Relaxed structures from a DFT study of the reaction O-HfCl3* + H2S → O-HfCl2(SH)* + HCl (co-reactant's ligand exchange; following O-H* + HfCl4 → O-HfCl3* + HCl; the grafted Hf is bonded to one O and one OH of the surface) on α-cristobalite SiO2(101) with 4.9 single silanols per nm²

They can include metastable forms and reference structures, such as a clean host or a free molecule. Learned potentials proposed many of the starting structures, and made any amorphous part.

A slab (Cl3H17HfO64SSi32), relaxed in r2SCAN+rVV10 with the first 40 atoms held:
118
Lattice="12.8567 0 0 -2.0524 12.6918 0 0 0 25" pbc="T T F"
H 7.08 2.814 6
H 3.353 5.987 6
H -0.375 9.16 6
H 8.755 12.333 6
H 1.73 0.184 6.474
H 10.859 3.357 6.474
H 7.132 6.53 6.474
H 3.405 9.703 6.474
O 5.86 1.102 7.332
O 2.133 4.275 7.332
O 11.262 7.448 7.332
O 7.535 10.621 7.332
Si 6.589 2.542 7.355
Si 2.862 5.715 7.355
Si -0.866 8.888 7.355
Si 8.264 12.061 7.355
Si 2.254 0.295 7.843
O 9.267 0.518 7.774
Si 11.383 3.467 7.843
O 5.539 3.691 7.774
Si 7.656 6.64 7.843
O 1.812 6.864 7.774
Si 3.929 9.813 7.843
O 10.941 10.037 7.774
O 0 2.816 7.898
O 9.129 5.989 7.898
O 5.402 9.162 7.898
O 1.675 12.335 7.898
Si 5.232 0.017 8.345
O 2.383 1.84 8.29
Si 1.505 3.19 8.345
O 11.512 5.013 8.29
Si 10.634 6.363 8.345
O 7.785 8.186 8.29
Si 6.907 9.536 8.345
O 4.058 11.358 8.29
O 7.806 2.577 8.414
O 4.078 5.75 8.414
O 0.351 8.923 8.414
O 9.481 12.096 8.414
Si 1.644 8.062 8.844
Si 9.105 1.718 8.858
O 10.408 2.673 8.865
Si 5.377 4.896 8.856
O 6.683 5.846 8.864
O 2.951 9.014 8.867
Si 10.783 11.238 8.854
O -0.774 12.198 8.861
O 5.229 0.661 9.828
O 1.533 3.834 9.818
O 10.649 6.996 9.828
O 6.97 10.165 9.827
O 1.388 7.459 10.318
O 8.91 1.155 10.366
O 5.18 4.363 10.371
O 10.627 10.667 10.356
O 0.078 2.152 11.217
O 5.515 8.479 11.208
Si 4.581 0.405 11.281
Si 0.856 3.571 11.251
O 9.251 5.31 11.271
Si 10.011 6.744 11.285
Si 6.321 9.881 11.269
O 1.746 11.68 11.254
O -0.17 4.769 11.587
O 8.985 7.938 11.638
O 5.281 11.081 11.59
O 3.593 1.612 11.685
Si 1.925 7.644 11.827
Si 9.397 1.337 11.904
Si 5.664 4.564 11.905
Si -1.76 10.877 11.895
O 3.401 7.007 11.953
O 10.877 0.743 12.123
O 7.132 3.943 12.117
O 2.065 9.206 12.202
O -0.292 10.257 12.165
O 9.475 2.891 12.325
Si 4.901 7.482 12.326
O -1.643 12.445 12.268
O 5.779 0.381 12.374
Si 12.424 1.123 12.37
O 2.017 3.596 12.373
Si 8.677 4.294 12.404
O 5.764 6.115 12.356
O 11.192 6.775 12.39
O 7.448 9.888 12.419
Si 1.268 10.6 12.372
Si -0.371 5.881 12.75
Si 5.044 12.214 12.706
O 8.366 0.498 12.847
Si 3.343 2.775 12.791
O 0.929 6.854 12.833
Si 8.802 9.065 12.799
O 10.03 10.114 12.827
O 4.617 3.773 12.856
O 4.979 8.329 13.716
O -0.22 1.837 13.819
O 1.661 11.211 13.817
O 8.835 4.992 13.864
H 4.955 10.454 14.128
O 4.662 11.387 14.108
H 0.637 1.711 14.247
H 9.722 5.02 14.244
O -0.684 5.159 14.17
O 2.98 2.178 14.25
H -0.384 4.249 14.289
H 8.406 7.477 14.32
O 8.693 8.393 14.258
H 4.595 7.88 14.492
H 3.931 5.123 14.746
H 2.346 6.235 14.762
H 3.698 1.946 14.858
Hf 2.697 11.644 15.377
Cl 5.686 1.14 15.578
S 3.424 6.073 15.552
Cl 3.561 9.744 16.44
Cl 0.912 12.069 16.814

A slab (Cl3H17HfO64SSi32), relaxed in r2SCAN+rVV10 with the first 40 atoms held:
118
Lattice="12.8567 0 0 -2.0524 12.6918 0 0 0 25" pbc="T T F"
H 7.08 2.814 6
H 3.353 5.987 6
H -0.375 9.16 6
H 8.755 12.333 6
H 1.73 0.184 6.474
H 10.859 3.357 6.474
H 7.132 6.53 6.474
H 3.405 9.703 6.474
O 5.86 1.102 7.332
O 2.133 4.275 7.332
O 11.262 7.448 7.332
O 7.535 10.621 7.332
Si 6.589 2.542 7.355
Si 2.862 5.715 7.355
Si -0.866 8.888 7.355
Si 8.264 12.061 7.355
Si 2.254 0.295 7.843
O 9.267 0.518 7.774
Si 11.383 3.467 7.843
O 5.539 3.691 7.774
Si 7.656 6.64 7.843
O 1.812 6.864 7.774
Si 3.929 9.813 7.843
O 10.941 10.037 7.774
O 0 2.816 7.898
O 9.129 5.989 7.898
O 5.402 9.162 7.898
O 1.675 12.335 7.898
Si 5.232 0.017 8.345
O 2.383 1.84 8.29
Si 1.505 3.19 8.345
O 11.512 5.013 8.29
Si 10.634 6.363 8.345
O 7.785 8.186 8.29
Si 6.907 9.536 8.345
O 4.058 11.358 8.29
O 7.806 2.577 8.414
O 4.078 5.75 8.414
O 0.351 8.923 8.414
O 9.481 12.096 8.414
Si 5.377 4.891 8.849
Si 1.65 8.062 8.848
Si 9.106 1.72 8.853
O 10.407 2.676 8.864
O 6.678 5.848 8.863
O 2.95 9.022 8.864
Si 10.784 11.239 8.853
O -0.775 12.198 8.862
O 5.236 0.678 9.82
O 1.526 3.843 9.815
O 10.634 7.011 9.824
O 6.912 10.165 9.831
O 5.182 4.293 10.335
O 1.453 7.458 10.331
O 8.93 1.144 10.355
O 10.635 10.662 10.356
O 0.063 2.198 11.24
O 1.742 11.716 11.234
Si 4.566 0.449 11.266
Si 0.853 3.612 11.257
O 9.21 5.368 11.281
Si 9.992 6.784 11.286
O 5.457 8.549 11.319
Si 6.274 9.942 11.293
O 3.565 1.651 11.648
O -0.159 4.823 11.587
O 8.979 7.995 11.638
O 5.265 11.167 11.623
Si 9.43 1.375 11.88
Si 5.69 4.521 11.856
Si 1.951 7.667 11.856
Si -1.738 10.899 11.886
O 10.89 0.744 12.135
O 7.151 3.88 12.077
O 3.417 7.037 12.089
O 9.547 2.938 12.243
O 5.833 6.093 12.183
O 2.096 9.243 12.188
O -0.273 10.278 12.169
O -1.617 12.47 12.23
Si 1.289 10.629 12.349
O 5.745 0.446 12.381
Si 12.437 1.14 12.374
O 2.016 3.635 12.376
Si 8.68 4.296 12.383
O 11.173 6.814 12.387
Si 4.956 7.43 12.386
O 7.455 9.981 12.393
Si -0.378 5.935 12.75
Si 5.038 12.327 12.717
O 8.369 0.601 12.842
Si 3.346 2.808 12.775
O 4.635 3.781 12.832
O 0.904 6.922 12.834
Si 8.794 9.143 12.769
O 10.052 10.149 12.837
O -0.202 1.804 13.843
O 1.708 11.251 13.788
O 8.798 4.928 13.869
O 5.264 7.931 13.893
H 0.676 1.712 14.237
O 2.993 2.173 14.221
H 9.682 5.069 14.228
O -0.72 5.215 14.164
O 4.709 11.621 14.185
H -0.347 4.344 14.333
O 8.634 8.522 14.262
H 7.961 7.843 14.379
H 4.649 8.455 14.421
H 5.519 11.408 14.74
H 3.709 1.973 14.841
H 7.8 10.165 15.341
Hf 2.719 11.577 15.379
Cl 5.481 1.11 15.88
S 7.272 11.272 15.91
Cl 3.725 9.615 16.249
H 6.69 10.555 16.886
Cl 0.928 11.624 16.87

A slab (Cl3H17HfO64SSi32), relaxed in r2SCAN+rVV10 with the first 40 atoms held:
118
Lattice="12.8567 0 0 -2.0524 12.6918 0 0 0 25" pbc="T T F"
H 7.08 2.814 6
H 3.353 5.987 6
H -0.375 9.16 6
H 8.755 12.333 6
H 1.73 0.184 6.474
H 10.859 3.357 6.474
H 7.132 6.53 6.474
H 3.405 9.703 6.474
O 5.86 1.102 7.332
O 2.133 4.275 7.332
O 11.262 7.448 7.332
O 7.535 10.621 7.332
Si 6.589 2.542 7.355
Si 2.862 5.715 7.355
Si -0.866 8.888 7.355
Si 8.264 12.061 7.355
Si 2.254 0.295 7.843
O 9.267 0.518 7.774
Si 11.383 3.467 7.843
O 5.539 3.691 7.774
Si 7.656 6.64 7.843
O 1.812 6.864 7.774
Si 3.929 9.813 7.843
O 10.941 10.037 7.774
O 0 2.816 7.898
O 9.129 5.989 7.898
O 5.402 9.162 7.898
O 1.675 12.335 7.898
Si 5.232 0.017 8.345
O 2.383 1.84 8.29
Si 1.505 3.19 8.345
O 11.512 5.013 8.29
Si 10.634 6.363 8.345
O 7.785 8.186 8.29
Si 6.907 9.536 8.345
O 4.058 11.358 8.29
O 7.806 2.577 8.414
O 4.078 5.75 8.414
O 0.351 8.923 8.414
O 9.481 12.096 8.414
Si 1.646 8.064 8.847
Si 9.104 1.717 8.859
O 10.407 2.672 8.865
Si 5.377 4.894 8.857
O 6.683 5.846 8.864
O 2.953 9.016 8.866
Si 10.783 11.238 8.853
O -0.775 12.198 8.861
O 5.218 0.659 9.829
O 1.522 3.841 9.814
O 10.641 6.994 9.829
O 6.984 10.176 9.821
O 1.407 7.479 10.331
O 8.908 1.147 10.366
O 5.18 4.358 10.37
O 10.628 10.659 10.352
O 0.058 2.171 11.22
Si 0.841 3.588 11.248
O 5.538 8.454 11.157
Si 4.572 0.407 11.284
O 9.246 5.303 11.277
Si 9.998 6.742 11.284
Si 6.322 9.868 11.25
O 1.722 11.69 11.264
O -0.178 4.791 11.585
O 8.968 7.935 11.634
O 5.266 11.053 11.572
O 3.595 1.619 11.695
Si 9.387 1.323 11.907
Si 5.653 4.556 11.909
Si 1.916 7.671 11.852
Si 11.087 10.882 11.892
O 3.397 7.044 12.004
O 10.87 0.74 12.136
O 7.123 3.94 12.131
O 2.057 9.235 12.232
O -0.307 10.262 12.188
O -1.649 12.453 12.246
O 9.455 2.876 12.332
O 5.762 6.113 12.341
Si 4.918 7.485 12.299
O 5.782 0.356 12.362
Si 12.418 1.13 12.368
O 2.006 3.613 12.361
Si 8.67 4.286 12.41
O 11.173 6.788 12.392
O 7.434 9.882 12.416
Si 1.249 10.624 12.396
Si 5.036 12.183 12.693
O 8.363 0.462 12.844
Si 3.324 2.788 12.794
Si -0.383 5.902 12.75
O 0.906 6.88 12.833
Si 8.793 9.066 12.792
O 10.012 10.123 12.82
O 4.605 3.772 12.856
O 5.073 8.366 13.666
O -0.212 1.823 13.825
O 1.635 11.263 13.837
O 8.846 4.979 13.871
H 4.97 10.365 14.001
O 4.677 11.298 14.084
H 0.678 1.752 14.198
O 2.914 2.19 14.241
H 9.748 5.037 14.213
O -0.728 5.172 14.161
H -0.37 4.289 14.309
H 8.384 7.49 14.318
O 8.691 8.399 14.257
H 4.472 8.198 14.408
H 3.624 1.834 14.799
Cl 5.566 1.062 15.441
Hf 2.755 11.447 15.396
Cl 3.045 9.077 15.815
Cl 1.114 11.787 17.029
S 4.769 11.357 17.422
H 4.522 12.522 18.045
H 4.07 10.639 18.315

A slab (Cl3H17HfO64SSi32), relaxed in r2SCAN+rVV10 with the first 40 atoms held:
118
Lattice="12.8567 0 0 -2.0524 12.6918 0 0 0 25" pbc="T T F"
H 7.08 2.814 6
H 3.353 5.987 6
H -0.375 9.16 6
H 8.755 12.333 6
H 1.73 0.184 6.474
H 10.859 3.357 6.474
H 7.132 6.53 6.474
H 3.405 9.703 6.474
O 5.86 1.102 7.332
O 2.133 4.275 7.332
O 11.262 7.448 7.332
O 7.535 10.621 7.332
Si 6.589 2.542 7.355
Si 2.862 5.715 7.355
Si -0.866 8.888 7.355
Si 8.264 12.061 7.355
Si 2.254 0.294 7.843
O 9.266 0.518 7.774
Si 11.383 3.467 7.843
O 5.539 3.691 7.774
Si 7.656 6.64 7.843
O 1.812 6.864 7.774
Si 3.929 9.813 7.843
O 10.942 10.037 7.774
O 0 2.816 7.898
O 9.129 5.989 7.898
O 5.402 9.162 7.898
O 1.675 12.335 7.898
Si 5.232 0.017 8.345
O 2.383 1.84 8.29
Si 1.505 3.19 8.345
O 11.512 5.013 8.29
Si 10.634 6.363 8.345
O 7.785 8.186 8.29
Si 6.907 9.536 8.345
O 4.058 11.358 8.29
O 7.806 2.577 8.414
O 4.078 5.75 8.414
O 0.351 8.923 8.414
O 9.48 12.096 8.414
Si 1.646 8.064 8.847
Si 9.105 1.717 8.859
O 10.407 2.672 8.866
Si 5.377 4.894 8.857
O 6.682 5.845 8.864
O 2.953 9.016 8.866
Si 10.783 11.238 8.853
O -0.776 12.199 8.861
O 5.22 0.661 9.828
O 1.521 3.843 9.814
O 10.639 6.992 9.83
O 6.984 10.178 9.82
O 1.41 7.479 10.332
O 8.91 1.148 10.366
O 5.176 4.357 10.369
O 10.632 10.656 10.352
O 0.061 2.176 11.225
O 5.546 8.452 11.159
Si 4.576 0.409 11.284
Si 0.845 3.593 11.25
O 9.252 5.305 11.288
Si 10.003 6.744 11.29
Si 6.326 9.869 11.251
O 1.726 11.693 11.263
O -0.172 4.796 11.591
O 8.973 7.938 11.641
O 5.267 11.05 11.576
O 3.6 1.62 11.699
Si 9.393 1.322 11.906
Si 5.657 4.551 11.906
Si 1.925 7.673 11.851
Si 11.095 10.882 11.89
O 3.405 7.044 12.004
O 10.876 0.739 12.131
O 7.127 3.93 12.114
O 2.067 9.236 12.229
O -0.299 10.263 12.188
O -1.64 12.454 12.238
O 9.461 2.874 12.332
O 5.771 6.108 12.337
Si 4.927 7.481 12.298
O 5.787 0.357 12.36
Si 12.424 1.129 12.368
O 2.013 3.617 12.361
Si 8.67 4.281 12.411
O 11.181 6.794 12.394
O 7.439 9.886 12.414
Si 1.257 10.624 12.394
Si 5.041 12.185 12.692
O 8.369 0.461 12.844
Si 3.329 2.791 12.795
Si -0.375 5.909 12.755
O 0.916 6.886 12.836
Si 8.799 9.074 12.794
O 10.021 10.127 12.822
O 4.612 3.771 12.86
O 5.089 8.354 13.668
O -0.209 1.811 13.829
O 1.643 11.261 13.837
O 8.823 4.964 13.878
H 4.977 10.373 14.009
O 4.682 11.305 14.088
H 0.681 1.74 14.201
O 2.915 2.194 14.243
H 9.718 5.034 14.233
O -0.717 5.188 14.17
H -0.336 4.319 14.336
H 8.318 7.539 14.341
O 8.701 8.418 14.264
H 4.49 8.186 14.412
H 3.624 1.841 14.801
Cl 5.571 1.072 15.433
Hf 2.76 11.455 15.397
Cl 3.068 9.091 15.828
Cl 1.109 11.798 17.019
S 4.758 11.42 17.439
H 4.411 12.547 18.082
H 4.114 10.627 18.31

A slab (Cl2H16HfO64SSi32), relaxed in r2SCAN+rVV10 with the first 40 atoms held:
116
Lattice="12.8567 0 0 -2.0524 12.6918 0 0 0 25" pbc="T T F"
H 7.08 2.814 6
H 3.353 5.987 6
H -0.375 9.16 6
H 8.755 12.333 6
H 1.73 0.184 6.474
H 10.859 3.357 6.474
H 7.132 6.53 6.474
H 3.405 9.703 6.474
O 5.86 1.102 7.332
O 2.133 4.275 7.332
O 11.262 7.448 7.332
O 7.535 10.621 7.332
Si 6.589 2.542 7.355
Si 2.862 5.715 7.355
Si -0.866 8.888 7.355
Si 8.264 12.061 7.355
Si 2.254 0.295 7.843
O 9.267 0.518 7.774
Si 11.383 3.467 7.843
O 5.539 3.691 7.774
Si 7.656 6.64 7.843
O 1.812 6.864 7.774
Si 3.929 9.813 7.843
O 10.941 10.037 7.774
O 0 2.816 7.898
O 9.129 5.989 7.898
O 5.402 9.162 7.898
O 1.675 12.335 7.898
Si 5.232 0.017 8.345
O 2.383 1.84 8.29
Si 1.505 3.19 8.345
O 11.512 5.013 8.29
Si 10.634 6.363 8.345
O 7.785 8.186 8.29
Si 6.907 9.536 8.345
O 4.058 11.358 8.29
O 7.806 2.577 8.414
O 4.078 5.75 8.414
O 0.351 8.923 8.414
O 9.481 12.096 8.414
Si 1.645 8.062 8.845
Si 9.106 1.719 8.855
O 10.408 2.673 8.865
Si 5.378 4.895 8.857
O 6.682 5.847 8.863
O 2.951 9.016 8.866
Si 10.784 11.238 8.854
O -0.774 12.197 8.861
O 5.228 0.653 9.832
O 1.526 3.836 9.817
O 10.646 7.002 9.824
O 6.959 10.166 9.828
O 1.401 7.455 10.319
O 8.914 1.154 10.363
O 5.188 4.36 10.37
O 10.624 10.663 10.354
O 0.062 2.165 11.218
O 5.496 8.482 11.204
Si 4.563 0.419 11.282
Si 0.844 3.583 11.25
O 9.221 5.326 11.253
Si 9.991 6.755 11.275
Si 6.304 9.883 11.268
O 1.732 11.693 11.271
O -0.182 4.783 11.579
O 8.968 7.954 11.619
O 5.266 11.088 11.591
O 3.579 1.632 11.664
Si 1.908 7.648 11.839
Si 9.397 1.353 11.899
Si 5.654 4.56 11.911
Si 11.085 10.881 11.894
O 3.384 7.014 12.003
O 10.87 0.753 12.142
O 7.126 3.946 12.142
O 2.054 9.214 12.196
O -0.306 10.261 12.175
O 9.475 2.909 12.308
O 5.758 6.117 12.345
Si 4.894 7.48 12.326
O -1.653 12.451 12.255
O 5.762 0.401 12.383
Si 12.422 1.132 12.373
O 2.001 3.608 12.373
Si 8.673 4.309 12.397
O 11.161 6.78 12.388
O 7.429 9.896 12.422
Si 1.255 10.605 12.38
Si -0.395 5.891 12.745
Si 5.032 12.235 12.689
O 8.349 0.527 12.839
Si 3.326 2.783 12.791
O 0.892 6.873 12.829
Si 8.785 9.071 12.79
O 10.01 10.124 12.822
O 4.608 3.767 12.851
O 5.024 8.346 13.7
O -0.208 1.833 13.825
O 1.651 11.198 13.832
O 8.865 5.007 13.854
O 4.67 11.449 14.123
H 0.67 1.74 14.218
O 2.962 2.153 14.232
H 9.765 5.03 14.207
O -0.743 5.158 14.153
O 8.666 8.386 14.243
H 5.063 10.561 14.206
H -0.391 4.272 14.299
H 8.469 7.446 14.292
H 4.613 8.065 14.524
H 3.696 1.874 14.817
H 6.449 1.299 14.99
Hf 2.705 11.504 15.413
S 5.488 1.127 15.914
Cl 3.704 9.566 16.336
Cl 0.996 11.779 16.961

A slab (Cl2H16HfO64SSi32), relaxed in r2SCAN+rVV10 with the first 40 atoms held:
116
Lattice="12.8567 0 0 -2.0524 12.6918 0 0 0 25" pbc="T T F"
H 7.08 2.814 6
H 3.353 5.987 6
H -0.375 9.16 6
H 8.755 12.333 6
H 1.73 0.184 6.474
H 10.859 3.357 6.474
H 7.132 6.53 6.474
H 3.405 9.703 6.474
O 5.86 1.102 7.332
O 2.133 4.275 7.332
O 11.262 7.448 7.332
O 7.535 10.621 7.332
Si 6.589 2.542 7.355
Si 2.862 5.715 7.355
Si -0.866 8.888 7.355
Si 8.264 12.061 7.355
Si 2.254 0.295 7.843
O 9.267 0.518 7.774
Si 11.383 3.467 7.843
O 5.539 3.691 7.774
Si 7.656 6.64 7.843
O 1.812 6.864 7.774
Si 3.929 9.813 7.843
O 10.941 10.037 7.774
O 0 2.816 7.898
O 9.129 5.989 7.898
O 5.402 9.162 7.898
O 1.675 12.335 7.898
Si 5.232 0.017 8.345
O 2.383 1.84 8.29
Si 1.505 3.19 8.345
O 11.512 5.013 8.29
Si 10.634 6.363 8.345
O 7.785 8.186 8.29
Si 6.907 9.536 8.345
O 4.058 11.358 8.29
O 7.806 2.577 8.414
O 4.078 5.75 8.414
O 0.351 8.923 8.414
O 9.481 12.096 8.414
Si 1.645 8.062 8.845
Si 9.105 1.719 8.857
O 10.408 2.673 8.865
Si 5.378 4.896 8.855
O 6.682 5.848 8.863
O 2.951 9.016 8.866
Si 10.783 11.238 8.853
O -0.774 12.197 8.862
O 5.232 0.648 9.833
O 1.529 3.832 9.82
O 10.647 7.002 9.824
O 6.955 10.17 9.827
O 1.401 7.453 10.318
O 8.912 1.155 10.364
O 5.187 4.359 10.367
O 10.623 10.663 10.353
O 0.061 2.16 11.218
O 5.489 8.488 11.201
Si 4.566 0.421 11.283
Si 0.844 3.578 11.253
O 9.227 5.321 11.251
Si 9.992 6.751 11.274
Si 6.299 9.889 11.268
O 1.73 11.696 11.279
O -0.18 4.78 11.58
O 8.967 7.949 11.618
O 5.263 11.093 11.598
O 3.582 1.639 11.651
Si 1.909 7.645 11.838
Si 9.393 1.349 11.902
Si 5.657 4.563 11.906
Si 11.083 10.878 11.894
O 3.385 7.012 12.001
O 10.867 0.749 12.139
O 7.127 3.947 12.134
O 2.054 9.213 12.194
O -0.308 10.258 12.173
O 9.475 2.906 12.312
O 5.763 6.121 12.335
Si 4.895 7.481 12.321
O -1.654 12.447 12.258
O 5.758 0.406 12.389
Si 12.418 1.128 12.372
O 1.995 3.598 12.384
Si 8.674 4.306 12.396
O 11.163 6.778 12.387
O 7.427 9.894 12.419
Si 1.252 10.601 12.381
Si -0.394 5.889 12.745
Si 5.026 12.239 12.699
O 8.351 0.52 12.841
Si 3.332 2.784 12.783
O 4.604 3.78 12.844
O 0.894 6.872 12.829
Si 8.782 9.067 12.787
O 10.009 10.119 12.821
O 5.026 8.342 13.698
O -0.213 1.829 13.825
O 1.643 11.183 13.84
O 8.864 5.012 13.85
O 4.648 11.442 14.123
H 0.664 1.729 14.219
O 2.994 2.14 14.227
H 9.762 5.027 14.208
O -0.737 5.156 14.154
O 8.659 8.38 14.239
H 5.059 10.563 14.211
H -0.396 4.265 14.29
H 8.473 7.437 14.282
H 4.622 8.052 14.522
H 3.75 1.816 14.754
Hf 2.682 11.459 15.433
S 5.608 1.058 15.8
Cl 3.714 9.532 16.341
H 4.849 1.274 16.888
Cl 0.947 11.65 16.974

A slab (Cl2H16HfO64SSi32), relaxed in r2SCAN+rVV10 with the first 40 atoms held:
116
Lattice="12.8567 0 0 -2.0524 12.6918 0 0 0 25" pbc="T T F"
H 7.08 2.814 6
H 3.353 5.987 6
H -0.375 9.16 6
H 8.755 12.333 6
H 1.73 0.184 6.474
H 10.859 3.357 6.474
H 7.132 6.53 6.474
H 3.405 9.703 6.474
O 5.86 1.102 7.332
O 2.133 4.275 7.332
O 11.262 7.448 7.332
O 7.535 10.621 7.332
Si 6.589 2.542 7.355
Si 2.862 5.715 7.355
Si -0.866 8.888 7.355
Si 8.264 12.061 7.355
Si 2.254 0.295 7.843
O 9.267 0.518 7.774
Si 11.383 3.467 7.843
O 5.539 3.691 7.774
Si 7.656 6.64 7.843
O 1.812 6.864 7.774
Si 3.929 9.813 7.843
O 10.941 10.037 7.774
O 0 2.816 7.898
O 9.129 5.989 7.898
O 5.402 9.162 7.898
O 1.675 12.335 7.898
Si 5.232 0.017 8.345
O 2.383 1.84 8.29
Si 1.505 3.19 8.345
O 11.512 5.013 8.29
Si 10.634 6.363 8.345
O 7.785 8.186 8.29
Si 6.907 9.536 8.345
O 4.058 11.358 8.29
O 7.806 2.577 8.414
O 4.078 5.75 8.414
O 0.351 8.923 8.414
O 9.481 12.096 8.414
Si 1.644 8.062 8.845
Si 9.105 1.718 8.858
O 10.408 2.672 8.865
Si 5.378 4.896 8.857
O 6.683 5.847 8.863
O 2.951 9.015 8.866
Si 10.783 11.238 8.854
O -0.774 12.197 8.861
O 5.226 0.654 9.832
O 1.529 3.831 9.82
O 10.648 7 9.825
O 6.971 10.167 9.825
O 1.396 7.455 10.318
O 8.907 1.155 10.365
O 5.187 4.374 10.376
O 10.622 10.665 10.354
O 0.061 2.156 11.218
O 5.499 8.479 11.189
Si 4.566 0.409 11.282
Si 0.846 3.573 11.253
O 9.235 5.312 11.252
Si 9.995 6.746 11.274
Si 6.309 9.88 11.26
O 1.721 11.69 11.262
O -0.178 4.775 11.585
O 8.968 7.941 11.62
O 5.27 11.085 11.575
O 3.588 1.626 11.678
Si 1.904 7.648 11.837
Si 9.386 1.342 11.905
Si 5.654 4.577 11.917
Si 11.08 10.876 11.896
O 3.382 7.017 11.996
O 10.863 0.747 12.134
O 7.124 3.964 12.144
O 2.05 9.214 12.195
O -0.311 10.256 12.176
O 9.462 2.897 12.321
Si 4.887 7.494 12.321
O -1.66 12.445 12.265
O 5.761 0.374 12.382
Si 12.413 1.126 12.371
O 1.999 3.59 12.381
Si 8.675 4.306 12.401
O 5.751 6.132 12.364
O 11.166 6.775 12.388
O 7.427 9.883 12.419
Si 1.249 10.604 12.376
Si -0.392 5.886 12.747
Si 5.034 12.214 12.695
O 8.35 0.503 12.844
Si 3.337 2.784 12.792
O 0.894 6.87 12.83
Si 8.782 9.059 12.789
O 10.007 10.113 12.821
O 4.606 3.781 12.853
O 4.996 8.39 13.68
O -0.226 1.834 13.823
O 1.643 11.204 13.825
O 8.875 5.014 13.853
H 4.949 10.413 14.026
O 4.673 11.351 14.09
H 0.643 1.725 14.231
O 2.986 2.16 14.245
H 9.775 5.029 14.206
O -0.736 5.155 14.157
O 8.662 8.371 14.241
H -0.402 4.26 14.29
H 8.482 7.426 14.285
H 4.538 8.159 14.501
H 3.717 1.936 14.839
Hf 2.729 11.574 15.37
Cl 5.664 1.082 15.619
S 3.784 9.585 16.375
Cl 1.014 11.771 16.936
H 2.686 9.217 17.055

A slab (Cl2H16HfO64SSi32), relaxed in r2SCAN+rVV10 with the first 40 atoms held:
116
Lattice="12.8567 0 0 -2.0524 12.6918 0 0 0 25" pbc="T T F"
H 7.08 2.814 6
H 3.353 5.987 6
H -0.375 9.16 6
H 8.755 12.333 6
H 1.73 0.184 6.474
H 10.859 3.357 6.474
H 7.132 6.53 6.474
H 3.405 9.703 6.474
O 5.86 1.102 7.332
O 2.133 4.275 7.332
O 11.262 7.448 7.332
O 7.535 10.621 7.332
Si 6.589 2.542 7.355
Si 2.862 5.715 7.355
Si -0.866 8.888 7.355
Si 8.264 12.061 7.355
Si 2.254 0.294 7.843
O 9.266 0.518 7.774
Si 11.383 3.467 7.843
O 5.539 3.691 7.774
Si 7.656 6.64 7.843
O 1.812 6.864 7.774
Si 3.929 9.813 7.843
O 10.942 10.037 7.774
O 0 2.816 7.898
O 9.129 5.989 7.898
O 5.402 9.162 7.898
O 1.675 12.335 7.898
Si 5.232 0.017 8.345
O 2.383 1.84 8.29
Si 1.505 3.19 8.345
O 11.512 5.013 8.29
Si 10.634 6.363 8.345
O 7.785 8.186 8.29
Si 6.907 9.536 8.345
O 4.058 11.358 8.29
O 7.806 2.577 8.414
O 4.078 5.75 8.414
O 0.351 8.923 8.414
O 9.48 12.096 8.414
Si 1.645 8.062 8.845
Si 9.106 1.719 8.855
O 10.408 2.673 8.865
Si 5.377 4.894 8.853
O 6.681 5.847 8.864
O 2.951 9.017 8.866
Si 10.784 11.238 8.853
O -0.775 12.198 8.861
O 5.238 0.653 9.831
O 1.528 3.835 9.82
O 10.642 7.003 9.825
O 6.948 10.172 9.828
O 1.41 7.453 10.32
O 8.916 1.15 10.36
O 5.182 4.341 10.358
O 10.63 10.658 10.351
O 0.065 2.173 11.229
O 5.504 8.488 11.217
Si 4.573 0.424 11.28
Si 0.853 3.587 11.259
O 9.236 5.33 11.271
Si 9.999 6.76 11.283
Si 6.304 9.894 11.276
O 1.744 11.696 11.273
O -0.165 4.792 11.593
O 8.976 7.959 11.633
O 5.266 11.095 11.617
O 3.583 1.636 11.651
Si 1.929 7.647 11.836
Si 9.411 1.348 11.893
Si 5.671 4.542 11.89
Si -1.753 10.88 11.887
O 3.402 7.007 12.001
O 10.881 0.737 12.124
O 7.14 3.917 12.1
O 2.079 9.215 12.188
O -0.289 10.255 12.166
O -1.63 12.451 12.239
O 9.502 2.905 12.296
O 5.787 6.101 12.307
Si 4.917 7.46 12.323
O 5.764 0.415 12.388
Si 12.429 1.123 12.369
O 2.01 3.605 12.384
Si 8.679 4.293 12.393
O 11.179 6.794 12.386
O 7.441 9.908 12.418
Si 1.272 10.6 12.374
Si 5.036 12.256 12.703
O 8.365 0.531 12.838
Si 3.342 2.783 12.782
O 4.622 3.768 12.842
Si -0.38 5.908 12.751
O 0.912 6.885 12.833
Si 8.799 9.088 12.792
O 10.03 10.131 12.824
O 5.071 8.278 13.72
O -0.212 1.8 13.833
O 1.661 11.183 13.834
O 8.825 4.969 13.863
O 4.658 11.501 14.149
H 0.66 1.691 14.233
O 3.005 2.141 14.227
H 9.716 5.032 14.23
O -0.727 5.193 14.168
H -0.34 4.329 14.346
H 8.312 7.552 14.34
O 8.7 8.427 14.259
H 5.161 10.693 14.34
H 4.626 8 14.526
H 3.76 1.823 14.759
Hf 2.681 11.458 15.441
S 5.57 1.059 15.86
Cl 3.777 9.565 16.346
H 4.766 1.263 16.918
Cl 0.926 11.58 16.965
